Relaxed structures from a DFT study of the Ta-terminated rock-salt TaN(111) / Si-terminated fluorite CoSi2(111) junction

They can include metastable forms and reference structures, such as a clean host or a free molecule. Learned potentials proposed many of the starting structures, and made any amorphous part.

The stack (Co36N52Si72Ta52), relaxed in r2SCAN under constraints:
212
Lattice="11.2426 0 0 -5.6213 9.7364 0 0 0 35" pbc="T T F"
N 1.73 0.499 6.5
N 9.945 1.248 6.5
N 6.919 1.997 6.5
N 3.892 2.746 6.5
N 0.865 3.495 6.5
N -2.162 4.244 6.5
N 6.054 4.993 6.5
N 3.027 5.742 6.5
N 0 6.491 6.5
N -3.027 7.24 6.5
N 5.189 7.989 6.5
N 2.162 8.738 6.5
N -0.865 9.487 6.5
Ta 6.486 0.25 7.764
Ta 3.459 0.999 7.764
Ta 0.432 1.748 7.764
Ta 8.648 2.497 7.764
Ta 5.621 3.245 7.764
Ta 2.594 3.994 7.764
Ta -0.432 4.743 7.764
Ta 7.783 5.492 7.764
Ta 4.756 6.241 7.764
Ta 1.73 6.99 7.764
Ta -1.297 7.739 7.764
Ta -4.324 8.488 7.764
Ta 3.892 9.237 7.764
N 0 0 9.028
N 8.216 0.749 9.028
N 5.189 1.498 9.028
N 2.162 2.247 9.028
N -0.865 2.996 9.028
N 7.351 3.745 9.028
N 4.324 4.494 9.028
N 1.297 5.243 9.028
N -1.73 5.992 9.028
N 6.486 6.741 9.028
N 3.459 7.49 9.028
N 0.432 8.238 9.028
N -2.594 8.987 9.028
Ta 6.99 1.904 10.323
Ta 3.022 5.599 10.342
Ta 1.988 8.851 10.339
Ta 1.682 0.308 10.357
Ta 9.89 1.345 10.364
Ta 3.791 2.917 10.384
Ta 0.798 3.554 10.358
Ta -2.083 4.13 10.372
Ta 5.888 5.086 10.373
Ta -0.027 6.614 10.399
Ta -3.12 7.374 10.359
Ta 5.325 7.998 10.381
Ta -0.824 9.393 10.358
N 5.642 3.234 11.521
N 7.753 5.457 11.481
N 3.788 9.236 11.45
N 3.434 0.993 11.557
N 0.614 1.722 11.58
N 1.833 6.994 11.609
N 8.441 2.56 11.742
N -0.509 4.904 11.708
N 4.698 6.298 11.703
N 6.407 0.362 11.767
N 2.55 4.117 11.802
N -1.502 7.72 11.766
N -4.309 8.42 11.874
Ta -0.875 2.961 12.649
Ta 11.097 0.034 12.779
Ta 0.364 8.162 12.769
Ta 8.248 0.761 12.934
Ta 4.998 1.725 12.925
Ta 3.571 7.648 12.882
Ta 2.3 2.333 12.956
Ta 7.131 3.914 13
Ta 1.182 5.389 13.024
Ta 4.404 4.5 13.052
Ta -2.105 5.993 13.093
Ta 6.5 6.563 13.053
Ta -2.616 9.123 13.07
N -2.15 4.046 13.937
N 2.156 8.641 14.048
N -0.728 9.656 14.006
N 1.562 0.665 14.075
N 10.062 1.303 14.089
N 0.738 3.537 14.056
N -0.307 6.535 14.117
N 6.828 2.102 14.156
N 3.08 5.786 14.203
N 5.181 8.004 14.242
N -3.19 7.429 14.322
N 4.064 2.992 14.484
N 5.998 5.194 14.683
Ta 6.576 0.257 15.233
Ta 1.553 6.975 15.24
Ta 3.502 1.15 15.308
Ta 8.679 2.412 15.286
Ta -1.324 7.991 15.268
Ta -0.774 4.826 15.368
Ta 3.824 9.263 15.419
Ta 0.403 1.935 15.529
Ta 2.412 4.089 15.458
Ta -4.427 8.803 15.455
Ta 5.846 3.344 15.843
Ta 4.494 6.261 15.872
Ta 7.719 6.083 15.966
Si 2.112 0.891 17.426
Si 5.723 0.92 17.408
Si 9.871 1.018 17.41
Si 0.468 4.008 17.424
Si 8.025 3.963 17.354
Si 2.465 7.572 17.418
Si 4.121 4.192 17.549
Si -1.388 7.137 17.532
Si 6.127 7.345 17.577
Co 0.418 8.443 17.707
Co 7.735 1.836 17.788
Co 2.312 5.375 17.817
Co -3.22 8.373 17.855
Co 4.005 2.047 18.003
Co 6.084 5.152 18.022
Co 4.316 8.504 17.984
Co -1.457 5.081 18.107
Co 0.403 1.967 18.294
Si 0.452 6.269 18.85
Si -1.493 9.538 18.842
Si 2.299 9.537 18.835
Si -1.513 2.977 18.935
Si 6.01 3.005 18.863
Si 2.237 3.121 18.927
Si -3.289 6.211 18.912
Si 4.191 6.326 18.876
Si -5.131 9.537 18.939
Si 7.874 1.932 20.33
Si 2.302 5.244 20.348
Si -3.303 8.417 20.347
Si 0.417 8.446 20.282
Si 4.13 1.973 20.371
Si -1.446 5.166 20.422
Si 6.051 5.183 20.377
Si 4.198 8.464 20.374
Si 0.418 1.955 20.531
Co 6.03 3.016 21.118
Co -3.321 6.279 21.143
Co 0.428 6.302 21.099
Co 4.176 6.291 21.114
Co -1.442 9.528 21.084
Co 2.288 9.512 21.078
Co -1.513 2.999 21.168
Co 2.296 3.101 21.163
Co -5.153 9.496 21.17
Si 9.788 0.831 21.933
Si 2.327 0.897 21.928
Si 6.043 0.857 21.925
Si 0.388 4.136 21.932
Si 4.189 4.136 21.926
Si 7.886 4.117 21.931
Si 6.048 7.342 21.931
Si -1.441 7.373 21.925
Si 2.298 7.37 21.926
Si -1.449 3.036 23.448
Si 2.298 3.036 23.448
Si 6.046 3.036 23.448
Si -3.323 6.282 23.448
Si 0.425 6.282 23.448
Si 4.172 6.282 23.448
Si -5.197 9.527 23.448
Si -1.449 9.527 23.448
Si 2.298 9.527 23.448
Co 2.298 0.873 24.222
Co 6.046 0.873 24.222
Co 9.794 0.873 24.222
Co 0.425 4.118 24.222
Co 4.172 4.118 24.222
Co 7.92 4.118 24.222
Co -1.449 7.364 24.222
Co 2.298 7.364 24.222
Co 6.046 7.364 24.222
Si 0.425 1.954 24.996
Si 4.172 1.954 24.996
Si 7.92 1.954 24.996
Si -1.449 5.2 24.996
Si 2.298 5.2 24.996
Si 6.046 5.2 24.996
Si -3.323 8.445 24.996
Si 0.425 8.445 24.996
Si 4.172 8.445 24.996
Si 2.298 0.873 26.524
Si 6.046 0.873 26.524
Si 9.794 0.873 26.524
Si 0.425 4.118 26.524
Si 4.172 4.118 26.524
Si 7.92 4.118 26.524
Si -1.449 7.364 26.524
Si 2.298 7.364 26.524
Si 6.046 7.364 26.524
Co 0.425 1.954 27.298
Co 4.172 1.954 27.298
Co 7.92 1.954 27.298
Co -1.449 5.2 27.298
Co 2.298 5.2 27.298
Co 6.046 5.2 27.298
Co -3.323 8.445 27.298
Co 0.425 8.445 27.298
Co 4.172 8.445 27.298
Si -1.449 3.036 28.072
Si 2.298 3.036 28.072
Si 6.046 3.036 28.072
Si -3.323 6.282 28.072
Si 0.425 6.282 28.072
Si 4.172 6.282 28.072
Si -5.197 9.527 28.072
Si -1.449 9.527 28.072
Si 2.298 9.527 28.072

The stack (Co36N52Si72Ta52), relaxed in r2SCAN under constraints:
212
Lattice="11.2426 0 0 -5.6213 9.7364 0 0 0 35" pbc="T T F"
N 1.73 0.499 6.5
N 9.945 1.248 6.5
N 6.919 1.997 6.5
N 3.892 2.746 6.5
N 0.865 3.495 6.5
N -2.162 4.244 6.5
N 6.054 4.993 6.5
N 3.027 5.742 6.5
N 0 6.491 6.5
N -3.027 7.24 6.5
N 5.189 7.989 6.5
N 2.162 8.738 6.5
N -0.865 9.487 6.5
Ta 6.486 0.25 7.764
Ta 3.459 0.999 7.764
Ta 0.432 1.748 7.764
Ta 8.648 2.497 7.764
Ta 5.621 3.245 7.764
Ta 2.594 3.994 7.764
Ta -0.432 4.743 7.764
Ta 7.783 5.492 7.764
Ta 4.756 6.241 7.764
Ta 1.73 6.99 7.764
Ta -1.297 7.739 7.764
Ta -4.324 8.488 7.764
Ta 3.892 9.237 7.764
N 0 0 9.028
N 8.216 0.749 9.028
N 5.189 1.498 9.028
N 2.162 2.247 9.028
N -0.865 2.996 9.028
N 7.351 3.745 9.028
N 4.324 4.494 9.028
N 1.297 5.243 9.028
N -1.73 5.992 9.028
N 6.486 6.741 9.028
N 3.459 7.49 9.028
N 0.432 8.238 9.028
N -2.594 8.987 9.028
Ta 1.86 0.486 10.35
Ta 6.868 1.877 10.328
Ta 3.876 2.554 10.341
Ta 0.722 3.639 10.334
Ta -1.986 4.273 10.331
Ta -0.056 6.319 10.334
Ta 5.181 7.855 10.315
Ta -0.905 9.614 10.334
Ta 9.891 1.238 10.402
Ta 5.947 5.133 10.368
Ta 3.093 5.768 10.394
Ta -3.109 7.243 10.38
Ta 2.238 8.863 10.396
N 2.544 3.859 11.53
N 0.519 1.75 11.553
N 8.52 2.638 11.58
N 5.583 3.277 11.621
N 7.753 5.39 11.593
N 1.674 7.083 11.554
N -1.202 7.748 11.556
N 6.422 0.228 11.731
N -4.467 8.536 11.658
N 4.013 9.095 11.693
N 3.434 0.953 11.808
N -0.46 4.768 11.845
N 4.778 6.405 11.805
Ta 8.346 0.78 12.721
Ta 4.154 4.626 12.786
Ta -2.654 8.764 12.835
Ta -0.926 2.861 12.871
Ta 1.447 5.275 12.863
Ta -1.848 6.106 12.93
Ta -0.061 0.147 12.975
Ta 5.17 1.553 12.985
Ta 2.091 2.233 13.004
Ta 7.279 3.796 13.011
Ta 6.62 6.734 12.967
Ta 3.305 7.441 13.038
Ta 0.469 8.222 12.99
N -1.035 9.45 14.049
N 1.715 0.363 14.147
N 7.057 1.895 14.051
N 3.873 2.955 14.071
N 0.83 3.648 14.086
N -2.096 4.184 14.075
N -0.109 6.421 14.082
N 5.887 5.102 14.179
N 2.242 8.88 14.18
N 9.856 1.068 14.325
N 3.189 5.822 14.366
N -3.247 7.395 14.416
N 5.142 8.019 14.431
Ta 6.373 0.226 15.196
Ta 3.406 1.132 15.189
Ta 5.699 3.22 15.197
Ta 0.429 1.871 15.287
Ta 7.814 5.432 15.322
Ta 1.581 6.993 15.304
Ta 8.684 2.431 15.378
Ta 2.616 4.115 15.4
Ta -1.433 7.781 15.375
Ta -0.471 4.756 15.534
Ta 4.929 6.176 15.823
Ta -4.407 8.737 15.834
Ta 3.675 9.114 15.82
Si 3.364 0.162 17.414
Si 7.204 0.643 17.437
Si 1.212 3.679 17.429
Si 4.855 3.738 17.417
Si 8.974 3.834 17.433
Si -0.389 6.768 17.421
Si 10.87 0.511 17.48
Si 7.003 6.803 17.498
Si 3.162 6.992 17.487
Co 5.145 1.521 17.667
Co 1.572 1.428 17.798
Co 6.846 4.657 17.797
Co 1.386 8.195 17.81
Co 9.016 1.59 18.046
Co 3.139 4.843 18.032
Co -2.357 7.852 18.016
Co 5.139 8.016 17.977
Co -0.48 4.763 18.296
Si 3.255 2.598 18.831
Si 7.017 2.614 18.833
Si -4.191 9.052 18.848
Si -0.472 9.078 18.828
Si -0.397 2.592 18.924
Si -2.399 5.777 18.922
Si 5.084 5.836 18.854
Si 1.36 5.924 18.921
Si 3.288 9.144 18.859
Si 1.434 1.49 20.315
Si 5.141 1.518 20.263
Si 6.971 4.744 20.319
Si 5.141 8.01 20.345
Si 1.399 8.055 20.319
Si 8.918 1.539 20.384
Si 3.234 4.779 20.378
Si -2.35 7.971 20.371
Si -0.481 4.763 20.527
Co 3.285 2.594 21.076
Co 7 2.589 21.077
Co 5.134 5.843 21.101
Co -4.219 9.085 21.097
Co -0.485 9.108 21.072
Co 3.269 9.098 21.106
Co -0.418 2.564 21.155
Co -2.414 5.812 21.153
Co 1.395 5.914 21.154
Si 3.274 0.439 21.908
Si 7.01 0.441 21.908
Si 10.773 0.409 21.913
Si 8.891 3.639 21.916
Si 1.432 3.706 21.916
Si 5.14 3.678 21.909
Si -0.518 6.949 21.915
Si 3.289 6.947 21.914
Si 6.989 6.935 21.914
Si -0.475 2.602 23.432
Si 3.272 2.602 23.432
Si 7.02 2.602 23.432
Si -2.349 5.847 23.432
Si 1.398 5.847 23.432
Si 5.146 5.847 23.432
Si -4.223 9.092 23.432
Si -0.475 9.092 23.432
Si 3.272 9.092 23.432
Co 3.272 0.438 24.205
Co 7.02 0.438 24.205
Co 10.767 0.438 24.205
Co 1.398 3.683 24.205
Co 5.146 3.683 24.205
Co 8.894 3.683 24.205
Co -0.475 6.929 24.205
Co 3.272 6.929 24.205
Co 7.02 6.929 24.205
Si 1.398 1.52 24.979
Si 5.146 1.52 24.979
Si 8.894 1.52 24.979
Si -0.475 4.765 24.979
Si 3.272 4.765 24.979
Si 7.02 4.765 24.979
Si -2.349 8.011 24.979
Si 1.398 8.011 24.979
Si 5.146 8.011 24.979
Si 3.272 0.438 26.508
Si 7.02 0.438 26.508
Si 10.767 0.438 26.508
Si 1.398 3.683 26.508
Si 5.146 3.683 26.508
Si 8.894 3.683 26.508
Si -0.475 6.929 26.508
Si 3.272 6.929 26.508
Si 7.02 6.929 26.508
Co 1.398 1.52 27.281
Co 5.146 1.52 27.281
Co 8.894 1.52 27.281
Co -0.475 4.765 27.281
Co 3.272 4.765 27.281
Co 7.02 4.765 27.281
Co -2.349 8.011 27.281
Co 1.398 8.011 27.281
Co 5.146 8.011 27.281
Si -0.475 2.602 28.055
Si 3.272 2.602 28.055
Si 7.02 2.602 28.055
Si -2.349 5.847 28.055
Si 1.398 5.847 28.055
Si 5.146 5.847 28.055
Si -4.223 9.092 28.055
Si -0.475 9.092 28.055
Si 3.272 9.092 28.055

The stack (Co36N52Si72Ta52), relaxed in r2SCAN under constraints:
212
Lattice="11.2426 0 0 -5.6213 9.7364 0 0 0 35" pbc="T T F"
N 1.73 0.499 6.5
N 9.945 1.248 6.5
N 6.919 1.997 6.5
N 3.892 2.746 6.5
N 0.865 3.495 6.5
N -2.162 4.244 6.5
N 6.054 4.993 6.5
N 3.027 5.742 6.5
N 0 6.491 6.5
N -3.027 7.24 6.5
N 5.189 7.989 6.5
N 2.162 8.738 6.5
N -0.865 9.487 6.5
Ta 6.486 0.25 7.764
Ta 3.459 0.999 7.764
Ta 0.432 1.748 7.764
Ta 8.648 2.497 7.764
Ta 5.621 3.245 7.764
Ta 2.594 3.994 7.764
Ta -0.432 4.743 7.764
Ta 7.783 5.492 7.764
Ta 4.756 6.241 7.764
Ta 1.73 6.99 7.764
Ta -1.297 7.739 7.764
Ta -4.324 8.488 7.764
Ta 3.892 9.237 7.764
N 0 0 9.028
N 8.216 0.749 9.028
N 5.189 1.498 9.028
N 2.162 2.247 9.028
N -0.865 2.996 9.028
N 7.351 3.745 9.028
N 4.324 4.494 9.028
N 1.297 5.243 9.028
N -1.73 5.992 9.028
N 6.486 6.741 9.028
N 3.459 7.49 9.028
N 0.432 8.238 9.028
N -2.594 8.987 9.028
Ta 1.706 0.285 10.346
Ta 9.812 1.387 10.318
Ta 7.096 2.026 10.331
Ta -2.213 4.073 10.335
Ta 3.045 5.608 10.333
Ta -3.043 7.363 10.326
Ta 5.319 7.985 10.348
Ta -0.912 9.368 10.33
Ta 3.784 2.889 10.364
Ta 0.934 3.529 10.406
Ta 5.952 4.995 10.374
Ta 0.065 6.622 10.405
Ta 2.108 8.743 10.407
N 0.408 1.616 11.501
N 6.352 0.394 11.593
N 3.413 1.023 11.616
N 5.579 3.145 11.599
N -0.501 4.849 11.568
N 7.841 5.5 11.565
N 3.987 9.235 11.555
N 4.634 6.295 11.689
N 1.848 6.857 11.684
N -1.375 7.718 11.737
N 8.677 2.47 11.82
N 2.641 4.168 11.83
N -4.364 8.402 11.811
Ta 0.54 8.265 12.719
Ta 1.995 2.391 12.796
Ta 8.163 0.596 12.869
Ta -0.696 3.025 12.853
Ta 7.279 3.77 12.899
Ta 6.418 6.482 12.9
Ta 11.187 0.024 12.984
Ta 5.082 1.535 12.997
Ta 4.502 4.482 12.996
Ta -1.737 5.99 12.996
Ta 3.367 7.639 13.002
Ta -2.641 9.027 12.976
Ta 1.152 5.208 13.051
N 1.734 0.719 14.078
N 9.897 1.398 14.087
N 6.96 1.919 14.085
N -2.214 4.127 14.054
N -3.241 7.228 14.087
N 5.136 7.939 14.141
N -0.758 9.381 14.053
N 3.762 2.89 14.22
N 0.042 6.626 14.173
N 2.034 8.581 14.335
N 1.011 3.576 14.372
N 2.879 5.828 14.465
N 5.588 5.369 14.566
Ta 3.539 1.001 15.209
Ta 7.62 5.443 15.204
Ta -1.443 7.716 15.195
Ta -4.406 8.656 15.201
Ta 5.663 3.319 15.34
Ta -0.575 4.745 15.318
Ta 3.843 9.385 15.329
Ta 6.489 0.207 15.379
Ta 0.43 1.857 15.407
Ta 8.586 2.512 15.525
Ta 2.7 3.954 15.832
Ta 1.451 6.891 15.834
Ta 4.582 6.575 15.9
Si 2.639 1.517 17.412
Si 10.24 1.47 17.437
Si 6.755 1.613 17.438
Si -2.624 4.579 17.382
Si 6.728 7.679 17.429
Si -0.651 8.171 17.443
Si 4.732 4.599 17.534
Si 0.943 4.779 17.511
Si 2.995 8.049 17.518
Co -2.72 9.026 17.657
Co 4.624 2.448 17.809
Co -0.834 5.98 17.813
Co 4.942 8.964 17.853
Co 0.922 2.627 18.031
Co 6.627 5.608 18.002
Co 2.888 5.807 18.001
Co 1.155 9.123 18.073
Co 8.544 2.565 18.288
Si 1.029 0.384 18.837
Si 4.773 0.402 18.836
Si -2.714 6.841 18.811
Si 8.612 0.398 18.938
Si 2.852 3.618 18.868
Si 6.615 3.553 18.923
Si -0.871 3.717 18.916
Si 4.809 6.838 18.86
Si 1.046 6.939 18.875
Si 4.743 2.53 20.325
Si -0.833 5.843 20.321
Si -2.712 9.034 20.262
Si 4.824 9.02 20.332
Si 1.004 2.565 20.38
Si 2.907 5.799 20.362
Si 6.658 5.752 20.361
Si 1.065 9.067 20.399
Si 8.535 2.555 20.522
Co 1.061 0.383 21.084
Co 4.765 0.375 21.084
Co 2.905 3.629 21.111
Co -2.721 6.888 21.064
Co 1.035 6.888 21.119
Co 4.796 6.872 21.105
Co 8.591 0.358 21.167
Co 6.6 3.598 21.156
Co -0.832 3.701 21.156
Si 6.659 1.429 21.921
Si -0.795 1.494 21.919
Si 2.912 1.466 21.916
Si 1.058 4.735 21.92
Si 4.763 4.721 21.92
Si 8.496 4.735 21.918
Si 2.923 7.936 21.917
Si -4.575 7.962 21.913
Si -0.849 7.963 21.912
Si 1.05 0.391 23.437
Si 4.797 0.391 23.437
Si 8.545 0.391 23.437
Si -0.824 3.636 23.437
Si 2.924 3.636 23.437
Si 6.671 3.636 23.437
Si -2.698 6.882 23.437
Si 1.05 6.882 23.437
Si 4.797 6.882 23.437
Co -0.824 1.473 24.211
Co 2.924 1.473 24.211
Co 6.671 1.473 24.211
Co -2.698 4.718 24.211
Co 1.05 4.718 24.211
Co 4.797 4.718 24.211
Co -4.571 7.963 24.211
Co -0.824 7.963 24.211
Co 2.924 7.963 24.211
Si 1.05 2.554 24.985
Si 4.797 2.554 24.985
Si 8.545 2.554 24.985
Si -0.824 5.8 24.985
Si 2.924 5.8 24.985
Si 6.671 5.8 24.985
Si -2.698 9.045 24.985
Si 1.05 9.045 24.985
Si 4.797 9.045 24.985
Si -0.824 1.473 26.513
Si 2.924 1.473 26.513
Si 6.671 1.473 26.513
Si -2.698 4.718 26.513
Si 1.05 4.718 26.513
Si 4.797 4.718 26.513
Si -4.571 7.963 26.513
Si -0.824 7.963 26.513
Si 2.924 7.963 26.513
Co 1.05 2.554 27.287
Co 4.797 2.554 27.287
Co 8.545 2.554 27.287
Co -0.824 5.8 27.287
Co 2.924 5.8 27.287
Co 6.671 5.8 27.287
Co -2.698 9.045 27.287
Co 1.05 9.045 27.287
Co 4.797 9.045 27.287
Si 1.05 0.391 28.061
Si 4.797 0.391 28.061
Si 8.545 0.391 28.061
Si -0.824 3.636 28.061
Si 2.924 3.636 28.061
Si 6.671 3.636 28.061
Si -2.698 6.882 28.061
Si 1.05 6.882 28.061
Si 4.797 6.882 28.061

The stack (Co36N52Si72Ta52), relaxed in r2SCAN under constraints:
212
Lattice="11.2426 0 0 -5.6213 9.7364 0 0 0 35" pbc="T T F"
N 1.73 0.499 6.5
N 9.945 1.248 6.5
N 6.919 1.997 6.5
N 3.892 2.746 6.5
N 0.865 3.495 6.5
N -2.162 4.244 6.5
N 6.054 4.993 6.5
N 3.027 5.742 6.5
N 0 6.491 6.5
N -3.027 7.24 6.5
N 5.189 7.989 6.5
N 2.162 8.738 6.5
N -0.865 9.487 6.5
Ta 6.486 0.25 7.764
Ta 3.459 0.999 7.764
Ta 0.432 1.748 7.764
Ta 8.648 2.497 7.764
Ta 5.621 3.245 7.764
Ta 2.594 3.994 7.764
Ta -0.432 4.743 7.764
Ta 7.783 5.492 7.764
Ta 4.756 6.241 7.764
Ta 1.73 6.99 7.764
Ta -1.297 7.739 7.764
Ta -4.324 8.488 7.764
Ta 3.892 9.237 7.764
N 0 0 9.028
N 8.216 0.749 9.028
N 5.189 1.498 9.028
N 2.162 2.247 9.028
N -0.865 2.996 9.028
N 7.351 3.745 9.028
N 4.324 4.494 9.028
N 1.297 5.243 9.028
N -1.73 5.992 9.028
N 6.486 6.741 9.028
N 3.459 7.49 9.028
N 0.432 8.238 9.028
N -2.594 8.987 9.028
Ta 6.824 2.111 10.335
Ta 5.945 4.916 10.347
Ta -0.13 6.601 10.323
Ta -0.903 9.322 10.32
Ta 1.734 0.55 10.425
Ta 10.083 1.316 10.351
Ta 4.089 2.81 10.351
Ta 0.786 3.37 10.355
Ta -2.048 4.193 10.39
Ta 3.162 5.784 10.362
Ta -2.844 7.285 10.376
Ta 5.04 8.013 10.361
Ta 2.261 8.705 10.405
N 7.75 5.49 11.448
N 2.587 3.977 11.54
N -4.379 8.404 11.483
N 6.468 0.278 11.598
N 3.629 1.008 11.599
N 8.628 2.369 11.58
N 1.642 6.954 11.585
N -0.31 4.83 11.678
N 4.912 6.299 11.748
N 4.018 9.395 11.715
N 0.344 1.752 11.787
N 5.718 3.259 11.824
N -1.182 7.777 11.852
Ta 2.195 2.156 12.748
Ta 3.41 7.578 12.754
Ta 8.185 0.652 12.946
Ta -0.975 3.103 12.912
Ta 7.622 3.843 12.875
Ta 4.292 4.542 12.893
Ta 1.449 5.276 12.943
Ta -1.812 5.983 12.923
Ta 6.742 6.757 12.942
Ta -2.67 9.031 12.878
Ta 5.272 1.481 13.049
Ta -5.37 9.666 12.967
Ta 0.592 8.306 13.061
N 6.168 4.913 14.042
N 7.084 2.041 14.132
N 3.809 2.683 14.055
N 0.83 3.511 14.056
N 3.24 5.987 14.13
N 5.294 8.012 14.092
N 10.026 1.281 14.188
N -0.007 6.541 14.155
N -0.949 9.43 14.192
N 1.783 0.672 14.28
N -2.753 7.313 14.32
N 2.555 8.782 14.324
N -2.064 4.283 14.371
Ta 2.674 4.124 15.099
Ta 5.612 3.169 15.22
Ta 6.58 0.164 15.334
Ta 5.029 6.268 15.272
Ta 1.824 7.033 15.315
Ta -4.095 8.603 15.443
Ta 3.533 1.057 15.518
Ta -0.361 4.883 15.483
Ta 7.822 5.532 15.475
Ta 0.505 2.011 15.584
Ta 8.676 2.415 15.564
Ta 4.283 9.257 15.651
Ta -1.202 7.82 15.819
Co 4.18 4.654 17.046
Si 2.488 3.155 17.38
Si 4.728 0.222 17.545
Si 0.58 0.26 17.546
Si 8.243 0.427 17.47
Si -1.106 3.358 17.535
Si 6.539 3.553 17.487
Si 0.797 6.462 17.545
Si 4.249 6.91 17.535
Si -3.139 6.881 17.57
Co -1.274 5.645 17.916
Co 0.861 8.699 17.937
Co -2.951 9.023 17.945
Co 4.553 2.382 18.056
Co 6.271 5.742 18.071
Co 0.719 2.384 18.381
Co 8.263 2.459 18.362
Co 4.367 8.963 18.356
Si -1.123 7.797 18.889
Si 2.647 1.328 19.036
Si 6.404 1.33 19.012
Si 0.671 4.564 19.02
Si 8.176 4.629 19.024
Si 6.304 7.886 19.004
Si 4.54 4.532 19.138
Si 2.588 7.784 19.101
Si 10.083 1.343 19.153
Si -1.188 5.657 20.442
Si -3.014 8.92 20.431
Si 4.489 2.397 20.483
Si 6.332 5.699 20.493
Si 0.725 8.901 20.457
Si 0.717 2.404 20.634
Si 8.216 2.444 20.622
Si 2.572 5.671 20.589
Si 4.443 8.934 20.627
Co -1.152 7.823 21.184
Co 2.635 1.327 21.294
Co 6.326 1.304 21.274
Co 0.698 4.618 21.269
Co 4.44 4.586 21.286
Co 8.185 4.635 21.298
Co 2.561 7.809 21.32
Co 6.37 7.848 21.27
Co 10.083 1.35 21.393
Si 4.474 0.217 22.085
Si 8.19 0.242 22.099
Si 0.748 0.256 22.091
Si -1.172 3.545 22.091
Si 2.577 3.497 22.105
Si 6.322 3.496 22.087
Si -3.009 6.783 22.083
Si 0.681 6.761 22.108
Si 4.483 6.755 22.104
Si 2.582 1.339 23.613
Si 6.33 1.339 23.613
Si 10.077 1.339 23.613
Si 0.709 4.584 23.613
Si 4.456 4.584 23.613
Si 8.204 4.584 23.613
Si -1.165 7.83 23.613
Si 2.582 7.83 23.613
Si 6.33 7.83 23.613
Co 0.709 0.257 24.387
Co 4.456 0.257 24.387
Co 8.204 0.257 24.387
Co -1.165 3.503 24.387
Co 2.582 3.503 24.387
Co 6.33 3.503 24.387
Co -3.039 6.748 24.387
Co 0.709 6.748 24.387
Co 4.456 6.748 24.387
Si 0.709 2.421 25.161
Si 4.456 2.421 25.161
Si 8.204 2.421 25.161
Si -1.165 5.666 25.161
Si 2.582 5.666 25.161
Si 6.33 5.666 25.161
Si -3.039 8.912 25.161
Si 0.709 8.912 25.161
Si 4.456 8.912 25.161
Si 0.709 0.257 26.689
Si 4.456 0.257 26.689
Si 8.204 0.257 26.689
Si -1.165 3.503 26.689
Si 2.582 3.503 26.689
Si 6.33 3.503 26.689
Si -3.039 6.748 26.689
Si 0.709 6.748 26.689
Si 4.456 6.748 26.689
Co 0.709 2.421 27.463
Co 4.456 2.421 27.463
Co 8.204 2.421 27.463
Co -1.165 5.666 27.463
Co 2.582 5.666 27.463
Co 6.33 5.666 27.463
Co -3.039 8.912 27.463
Co 0.709 8.912 27.463
Co 4.456 8.912 27.463
Si 2.582 1.339 28.237
Si 6.33 1.339 28.237
Si 10.077 1.339 28.237
Si 0.709 4.584 28.237
Si 4.456 4.584 28.237
Si 8.204 4.584 28.237
Si -1.165 7.83 28.237
Si 2.582 7.83 28.237
Si 6.33 7.83 28.237
